Relaxed structures: amorphous Ge81Si19 oxide

A learned potential made each cell by melting and quenching, and DFT then relaxed it at 0 K.

A cell of the glass, with its volume free (Ge27O66Si6), relaxed in r2SCAN+rVV10:
99
Lattice="11.8885 0 0 0 11.8885 0 0 0 11.8885" pbc="T T T"
O 2.057 3.697 0.036
O 6.609 4.271 0.061
Ge 8.717 0.8 0.223
O 11.776 7.96 0.32
O 11.273 4.99 0.461
Ge 10.938 9.521 0.465
O 4.276 5.669 0.644
O 10.129 0.019 0.843
Ge 2.767 4.906 1.036
Ge 11.881 6.467 1.177
Ge 4.74 7.326 1.161
O 6.467 7.039 1.283
Ge 3.48 11.5 1.32
O 2.822 1.265 1.375
O 1.75 6.243 1.378
Ge 6.809 5.331 1.507
O 7.632 0.81 1.622
Ge 5.934 1.066 1.568
O 8.53 4.888 1.563
O 2.584 10.189 1.978
O 10.85 9.869 2.145
O 5.024 11.583 2.167
O 5.413 2.371 2.625
O 3.217 4.054 2.618
Ge 10.465 11.619 2.596
O 4.111 7.839 2.705
O 9.975 1.527 2.92
O 5.843 4.927 2.928
O 11.433 6.466 2.868
O 0.299 0.005 3.065
Si 4.832 3.72 3.216
Ge 3.018 9.089 3.278
O 1.433 8.521 3.699
O 9.403 11.084 3.99
Ge 0.699 7.001 4.061
Si 10.011 2.053 4.417
O 2.103 5.945 4.421
Ge 2.578 4.298 4.461
O 10.604 3.552 4.713
O 3.757 9.816 4.688
O 4.248 3.799 4.752
Ge 0.453 11.87 4.788
O 2.117 0.221 5.197
O 1.476 3.251 5.228
O 11.229 1.281 5.293
O 8.621 1.897 5.267
O 11.613 7.149 5.463
Ge 9.885 10.511 5.558
O 11.656 10.475 5.617
Ge 3.142 10.896 5.933
Ge 11.767 3.353 6.046
O 9.272 8.954 6.044
O 4.393 11.873 6.626
Ge 8.518 1.196 6.869
O 11.352 4.848 6.863
Si 11.604 6.428 6.901
O 9.29 11.531 6.868
O 2.234 10.005 7.121
O 6.845 0.991 7.292
O 0.152 2.342 7.469
O 1.189 6.602 7.601
O 6.176 9.96 7.593
Ge 9.255 8.388 7.699
Ge 5.711 11.643 7.739
O 10.461 7.14 7.803
O 7.7 7.629 8.001
O 9.248 2.294 8.051
Ge 6.471 8.634 8.722
Si 1.932 9.989 8.713
Ge 10.854 2.172 8.753
O 9.483 9.639 8.925
O 5.152 7.556 9.11
O 0.82 8.862 9.087
Ge 1.105 7.148 9.253
O 1.421 11.417 9.265
O 5.26 0.135 9.369
O 3.338 9.596 9.433
O 10.933 0.616 9.556
O 11.385 3.395 9.899
O 11.73 6.28 10.038
O 2.596 6.878 10.141
Ge 3.856 8.103 10.148
O 6.96 9.34 10.249
O 3.435 1.784 10.428
Ge 8.573 10.018 10.396
Si 0.291 11.837 10.369
Ge 10.898 4.888 10.621
O 9.143 5.006 10.582
Si 4.574 0.643 10.704
O 8.262 11.731 10.703
O 11.84 10.506 11.205
O 0.818 1.145 11.336
O 3.829 11.3 11.5
O 8.976 2.439 11.552
O 5.639 1.33 11.747
Ge 2.275 1.965 11.726
O 9.328 9.202 11.723
Ge 8.379 4.047 11.846
O 4.313 8.448 11.802

A cell of the glass, with its volume free (Ge27O68Si7), relaxed in r2SCAN+rVV10:
102
Lattice="11.4811 0 0 0 11.4811 0 0 0 11.4811" pbc="T T T"
Ge 10.326 9.499 0.049
O 3.089 10.38 0.014
Si 8.498 6.899 0.313
O 7.659 0.959 0.368
O 1.794 7.906 0.434
O 9.19 3.211 0.697
Ge 2.176 4.615 0.652
O 7.175 7.618 0.957
Ge 2.929 9.06 1.138
O 3.559 5.55 1.165
O 1.214 0.551 1.413
O 9.08 5.852 1.404
O 4.441 8.26 1.513
O 7.529 10.145 1.592
O 10.756 9.742 1.737
Si 7.361 0.254 1.797
O 1.034 4.655 1.959
Ge 8.849 4.267 2.051
O 5.824 0.575 2.18
Ge 4.086 6.727 2.316
Ge 7.293 8.625 2.396
O 4.691 3.228 2.454
O 2.246 9.716 2.618
O 5.648 6.098 2.798
O 7.35 3.879 2.871
Ge 1.93 11.419 2.921
O 8.398 0.684 2.982
Ge 4.843 1.614 3.145
O 8.798 8.038 3.081
Ge 10.277 8.94 3.218
O 10.011 4.001 3.296
Ge 5.73 4.404 3.258
O 3.324 0.857 3.404
Ge 0.259 4.13 3.408
O 2.859 7.117 3.522
O 0.793 2.518 3.767
O 6.347 8.916 3.861
O 11.376 7.802 3.953
O 9.974 10.289 4.247
Si 8.965 0.063 4.385
O 0.939 11.43 4.37
O 5.685 1.888 4.671
O 0.518 5.209 4.766
Ge 0.124 1.403 4.944
O 4.923 4.484 4.855
O 9.874 1.23 5.078
Ge 10.925 6.546 5.125
Ge 3.145 7.921 5.075
O 9.257 6.026 5.231
O 3.065 9.686 5.253
O 7.738 10.968 5.282
O 4.77 7.37 5.417
Ge 7.032 9.363 5.46
Ge 5.17 5.774 6.037
O 3.273 2.582 6.147
O 6.882 5.835 6.14
Ge 5 2.283 6.229
O 8.116 8.207 6.221
O 2.056 7.212 6.257
Si 8.272 6.587 6.409
O 0.667 1.953 6.506
O 5.791 9.689 6.624
O 10.949 7.202 6.754
Ge 2.52 10.24 6.856
O 5.408 0.834 7.137
Si 2.156 1.945 7.142
O 0.88 9.679 7.134
O 5.724 3.583 7.184
O 2.63 0.401 7.347
Ge 0.9 7.94 7.387
O 4.193 5.782 7.494
O 8.703 6.117 7.91
O 3.419 9.231 7.997
Ge 5.166 9.237 8.181
O 2.138 2.864 8.498
O 5.719 7.635 8.665
Ge 5.944 0.644 8.78
O 7.68 0.629 8.932
Ge 5.965 3.64 8.94
Si 4.681 6.381 8.932
O 7.68 3.881 9.111
O 0.868 7.602 9.095
Si 8.601 5.226 9.247
O 5.465 10.531 9.343
O 5.397 2.121 9.632
O 10.033 4.577 9.69
O 5.297 5.074 9.69
O 3.547 7.044 9.848
O 1.799 0.8 10.065
O 9.919 1.586 10.093
Ge 1.827 2.527 10.187
Ge 8.58 0.522 10.422
O 8.024 6.152 10.446
Ge 1.896 7.053 10.378
Ge 10.188 3.186 10.743
O 9.092 10.357 10.652
O 1.409 5.439 10.775
O 0.319 10.06 10.765
O 0.41 3.069 11.078
O 2.943 3.211 11.365
O 9.768 7.856 11.414
Ge 1.518 11.189 11.363

A cell of the glass, with its volume free (Ge27O66Si6), relaxed in r2SCAN+rVV10:
99
Lattice="11.8235 0 0 0 11.8235 0 0 0 11.8235" pbc="T T T"
O 9.264 1.868 0.176
O 5.729 5.503 0.209
Ge 7.46 5.378 0.296
Ge 9.626 0.171 0.436
Ge 9.697 7.36 0.483
O 3.582 8.911 0.549
O 6.436 2.307 0.731
O 1.231 7.363 0.717
O 9.944 9.099 0.823
O 8.057 11.321 0.916
O 4.07 11.672 0.943
O 3.759 3.353 1.398
Ge 2.125 8.665 1.454
O 1.249 10.194 1.511
O 10.689 0.096 1.799
O 8.144 4.825 1.809
Ge 5.279 2.72 1.981
O 9.896 7.135 2.265
Si 9.81 8.771 2.467
Ge 7.589 10.776 2.512
O 5.899 10.367 2.582
Ge 0.019 10.864 2.551
Ge 4.599 11.544 2.603
O 5.015 1.346 3.038
O 2.685 8.161 3.036
O 8.382 9.297 3.011
O 5.882 3.866 3.145
O 11.001 9.493 3.279
Ge 7.477 4.526 3.391
O 0.637 0.15 3.725
O 7.903 0.23 3.679
O 3.363 10.95 3.673
O 8.598 3.467 4.254
O 7.201 5.981 4.318
Ge 2.906 9.374 4.264
O 11.741 2.407 4.861
Si 11.8 0.788 5.042
O 1.316 9.631 4.951
Ge 7.442 0.123 5.364
O 10.323 0.201 5.417
O 5.697 11.679 5.406
O 3.938 8.82 5.551
O 11.302 4.925 5.799
O 3.318 1.573 6.045
Ge 8.545 3.108 5.988
Ge 7.675 6.096 5.998
O 9.235 6.917 5.953
O 0.356 7.377 6.023
O 7.719 1.602 6.249
Si 11.497 3.373 6.159
O 8.227 10.591 6.186
Si 0.658 8.953 6.263
O 0.842 0.424 6.381
Ge 10.817 6.431 6.53
Ge 4.601 0.506 6.6
O 11.007 9.529 6.565
O 7.77 4.496 6.745
Ge 9.899 10.856 6.661
O 10.08 2.885 6.809
O 6.414 6.979 6.801
Ge 1.896 1.634 7.082
O 0.978 3.135 7.118
Ge 3.49 9.285 7.193
O 1.762 9.097 7.467
O 3.852 10.979 7.464
O 5.404 1.587 7.728
Si 5.787 7.336 8.248
O 4.39 8.175 8.179
O 10.605 6.441 8.275
O 9.91 11.208 8.367
O 2.219 1.229 8.714
O 6.485 11.112 8.708
O 6.855 8.258 9.031
O 5.579 5.956 9.09
Ge 6.043 0.921 9.2
Ge 11.275 7.316 9.622
O 10.945 9.034 9.587
O 1.135 6.878 9.729
Si 9.983 10.345 9.748
Ge 6.865 9.802 9.801
O 7.449 1.649 9.899
Ge 3.015 0.794 10.172
O 8.524 9.873 10.269
O 4.75 1.041 10.366
O 4.071 3.908 10.394
O 2.939 10.874 10.417
Ge 4.769 5.513 10.559
O 3.532 6.678 10.904
O 10.508 11.377 10.885
O 7.968 4.172 10.954
O 10.688 6.587 11.12
Ge 1.855 6.344 11.24
O 5.772 9.916 11.153
O 2.249 1.861 11.336
Ge 7.75 2.491 11.407
Ge 4.144 10.356 11.608
Ge 2.939 3.427 11.679
O 1.672 4.657 11.718
O 8.063 6.985 11.806

A cell of the glass, with its volume free (Ge27O66Si6), relaxed in r2SCAN+rVV10:
99
Lattice="11.1394 0 0 0 11.1394 0 0 0 11.1394" pbc="T T T"
Ge 9.082 4.783 0.193
O 3.368 1.145 0.362
O 9.384 9.022 0.642
O 10.89 6.765 0.785
O 6.046 4.044 0.885
Ge 0.593 3.244 1.03
O 4.542 6.258 1.103
O 6.799 8.543 1.102
O 10.323 4.215 1.249
O 8.311 6.052 1.183
Si 1.279 7.079 1.156
O 9.947 1.133 1.322
O 0.881 10.887 1.322
Ge 9.369 7.448 1.371
Ge 4.163 0.75 1.841
O 1.903 5.839 2.008
O 4.729 10.249 2.043
O 7.625 10.95 2.138
O 5.606 1.657 2.22
O 1.363 8.375 2.161
Ge 3.578 5.477 2.33
Ge 6.396 9.744 2.298
Ge 6.376 3.206 2.395
Ge 8.67 1.098 2.546
O 0.866 2.389 2.526
O 3.65 3.722 2.534
Ge 0.137 0.732 2.601
O 8.023 2.694 2.748
O 9.564 7.899 3.025
O 3.048 1.19 3.142
O 6.149 4.302 3.744
Si 1.462 8.872 3.688
O 9.925 0.736 3.787
Si 3.222 2.692 3.767
O 11.089 5.428 3.888
O 3.972 6.22 3.854
O 6.593 8.968 3.853
O 3.014 8.864 4.146
O 0.939 10.453 4.053
Ge 10.292 6.934 4.273
O 2.019 3.353 4.591
O 0.523 7.996 4.713
O 4.43 2.476 4.847
Ge 0.893 4.564 5.097
O 7.392 0.282 5.233
O 8.864 6.609 5.218
Ge 5.61 3.676 5.31
Ge 6.788 9.772 5.388
Ge 3.651 6.052 5.57
Ge 3.687 9.148 5.754
O 1.969 5.682 5.931
Ge 0.96 10.75 5.903
O 10.736 3.842 5.998
O 5.171 10.011 6.011
O 0.754 1.307 6.093
O 4.833 4.935 6.233
O 6.882 2.965 6.26
O 4.007 7.553 6.391
O 7.884 8.841 6.372
O 2.517 10.222 6.493
Ge 7.529 1.379 6.606
Si 8.54 7.371 6.613
Ge 10.729 2.356 6.915
O 10.973 9.882 6.918
O 9.195 1.562 7.011
O 9.996 7.377 7.308
O 7.491 6.48 7.471
Ge 0.069 8.456 7.924
O 6.755 0.59 7.954
O 1.654 7.741 8.076
O 11.119 2.75 8.54
O 1.254 5.06 8.733
O 4.294 0.154 8.925
O 2.741 2.429 9.052
O 6.461 4.449 9.128
Ge 7.439 5.901 9.089
Si 5.835 0.547 9.286
O 3.799 6.098 9.298
Ge 2.075 6.498 9.256
Ge 1.349 3.418 9.462
O 10.706 8.615 9.576
O 8.035 8.849 9.552
Ge 2.955 0.846 9.806
O 9.056 5.648 9.759
O 1.486 11.017 9.76
O 5.764 1.983 10.033
O 9.821 10.961 10.107
O 6.417 6.913 10.151
Si 9.429 9.384 10.204
O 4.712 8.639 10.426
O 6.418 10.689 10.41
Ge 6.623 3.376 10.497
Ge 6.498 8.919 10.521
Ge 4.621 6.897 10.617
O 0.477 2.085 10.819
Ge 0.164 0.336 10.908
O 8.327 3.24 10.895
O 2.077 7.27 10.884
O 1.685 4.146 11.12

A cell of the glass, with its volume free (Ge27O68Si7), relaxed in r2SCAN+rVV10:
102
Lattice="11.7102 0 0 0 11.7102 0 0 0 11.7102" pbc="T T T"
O 2.13 2.7 0.128
Ge 2.378 4.428 0.272
O 7.759 4.984 0.399
O 5.537 6.209 0.413
O 5.695 10.986 0.538
O 0.856 10.164 0.856
O 0.837 4.717 1.06
Ge 4.093 10.647 1.115
Ge 9.254 5.382 1.219
O 3.165 0.425 1.347
Si 11.478 3.514 1.417
Ge 0.795 8.486 1.399
O 3.588 4.772 1.457
Si 4.889 5.667 1.801
O 10.157 4.19 2.133
O 8.857 6.683 2.286
O 11.047 8.188 2.303
O 0.376 2.437 2.474
O 1.974 7.973 2.586
O 4.221 9.794 2.607
O 5.884 4.754 2.717
O 4.538 6.945 2.703
Ge 3.581 8.277 3.192
O 8.666 10.409 3.817
Ge 8.307 6.886 3.921
O 10.272 1.393 3.953
Si 0.08 2.009 4.029
O 0.08 6.024 4.008
Ge 11.216 7.677 3.966
O 7.044 8.087 4.003
Ge 6.245 4.669 4.432
Ge 9.333 0.109 4.665
O 1.083 0.883 4.656
O 7.823 5.395 4.658
O 9.653 7.62 4.784
O 0.333 8.961 4.815
Ge 7.407 9.611 4.806
O 6.472 3.015 4.871
O 3.675 8.392 4.933
O 0.224 3.342 4.963
O 5.847 10.352 5.009
O 7.789 0.653 5.207
O 3.249 11.158 5.157
Ge 0.563 5.01 5.342
O 5.081 5.595 5.369
O 2.217 5.522 5.602
Ge 4.31 9.864 5.671
Si 1.942 0.129 5.83
O 3.738 3.255 5.929
O 10.324 11.234 5.964
Ge 6.887 1.825 6.071
Ge 11.421 9.899 6.163
Ge 3.727 4.958 6.265
O 8.021 9.448 6.441
O 5.393 1.043 6.572
O 1.135 10.719 6.681
O 11.339 5.411 6.781
O 2.444 1.137 6.995
Ge 3.969 1.941 7.04
O 8.616 6.687 7.302
O 10.713 8.818 7.333
Ge 9.012 8.401 7.418
O 4.236 9.645 7.427
O 7.879 2.124 7.491
O 5.938 7.465 7.534
O 6.917 4.594 7.599
O 3.912 5.239 7.982
Ge 7.089 6.273 8.085
Ge 0.134 5.802 8.396
O 1.705 6.521 8.458
Ge 4.935 8.494 8.554
O 4.226 2.466 8.677
Ge 7.693 3.411 8.662
O 8.358 8.661 9.011
Si 3.102 6.059 9.14
O 10.909 7.054 9.205
O 9.232 3.882 9.309
O 5.977 0.237 9.479
O 0.149 4.408 9.462
O 3.861 7.447 9.453
O 0.955 9.525 9.746
Ge 5.363 1.835 9.836
O 6.865 6.013 9.804
O 5.769 9.206 9.899
O 6.701 2.935 10.024
Ge 11.646 8.181 10.328
Ge 10.472 4.165 10.505
O 2.867 5.165 10.474
Ge 6.312 10.685 10.641
O 2.108 0.364 10.661
Ge 8.619 8.868 10.713
Ge 1.76 10.397 11.045
O 8.003 10.472 11.02
O 10.294 8.918 11.157
O 4.457 1.757 11.296
Si 6.98 6.239 11.394
O 10.205 5.65 11.45
O 3.323 9.71 11.525
O 0.908 7.492 11.645
O 7.764 7.648 11.634
Si 2.947 1.329 11.707
O 10.898 2.925 11.687

A cell of the glass, with its volume free (Ge27O66Si6), relaxed in r2SCAN+rVV10:
99
Lattice="11.4277 0 0 0 11.4277 0 0 0 11.4277" pbc="T T T"
O 7.844 2.107 0.016
O 3.814 5.605 0.18
O 1.487 2.184 0.575
O 1.665 9.121 0.589
O 5.621 3.647 0.828
O 4.078 10.109 0.811
O 5.737 0.389 0.918
O 9.458 6.478 0.854
Ge 6.401 2.119 0.999
Ge 9.748 8.211 1.139
O 1.69 6.443 1.654
Si 1.261 7.978 1.74
Ge 3.319 5.731 1.848
Ge 2.674 10.352 1.929
O 1.241 11.331 1.893
Si 1.032 1.522 1.993
O 11.183 8.218 2.136
O 5.874 8.869 2.09
O 8.856 3.864 2.196
O 8.55 8.906 2.17
O 10.914 1.881 2.27
Ge 8.855 5.621 2.29
Ge 5.423 10.55 2.312
O 3.389 4.121 2.491
O 7.267 6.322 2.589
O 6.467 2.181 2.734
O 4.088 6.863 2.926
Ge 7.196 8.067 2.908
O 2.227 8.774 2.888
O 3.873 10.999 3.09
O 2.007 2.011 3.166
Ge 9.691 2.668 3.221
O 6.65 11.086 3.484
O 9.95 6.046 3.618
Si 2.82 3.271 3.748
O 8.674 1.39 3.823
Si 7.067 1.188 3.87
Ge 3.331 7.903 4.201
O 1.729 4.211 4.479
O 7.43 8.113 4.62
O 4.765 8.804 4.63
O 3.976 2.772 4.75
O 10.341 3.422 4.657
Ge 10.203 5.11 5.074
O 6.436 1.58 5.316
O 2.85 6.639 5.3
O 2.53 9.24 5.564
Ge 4.766 1.663 5.841
Ge 1.824 5.35 5.788
O 3.927 0.141 5.906
O 0.125 5.739 5.992
Ge 7.491 9.108 6.034
Ge 4.36 9.872 6.011
O 8.833 10.241 5.991
O 8.858 5.311 6.183
O 0.049 9.251 6.458
O 6.076 9.952 6.6
Ge 1.669 8.93 7.141
Ge 10.186 10.216 7.099
O 2.498 4.495 7.157
O 10.675 0.45 7.257
O 7.932 7.925 7.251
O 4.548 2.361 7.431
Ge 8.789 6.434 7.505
O 3.715 9.237 7.608
O 0.245 2.762 7.726
O 1.648 7.218 7.682
O 10.27 6.947 8.244
Si 10.907 1.513 8.436
Ge 1.519 3.755 8.386
O 6.938 1.8 8.687
O 9.719 9.676 8.687
O 7.86 5.763 8.826
Ge 0.423 6.62 8.821
O 5.624 7.528 8.8
O 1.369 9.771 8.759
Ge 5.353 2.495 8.957
Ge 4.598 8.879 9.094
O 9.545 2.006 9.155
O 0.716 4.985 9.322
O 5.249 4.185 9.43
O 2.521 2.785 9.454
O 0.372 0.919 9.665
Ge 7.01 6.996 9.73
O 5.323 10.35 9.726
Ge 8.126 1.339 9.883
Si 8.926 9.637 10.069
O 3.376 8.273 10.175
Ge 1.739 8.856 10.215
O 0.612 7.516 10.322
O 7.855 8.425 10.258
O 8.184 11.067 10.278
Ge 1.81 1.504 10.432
O 4.872 1.638 10.434
O 2.765 0.051 10.608
Ge 4.532 11.36 10.924
Ge 5.295 4.853 11.053
O 6.487 6.132 11.153
O 10.017 9.329 11.255
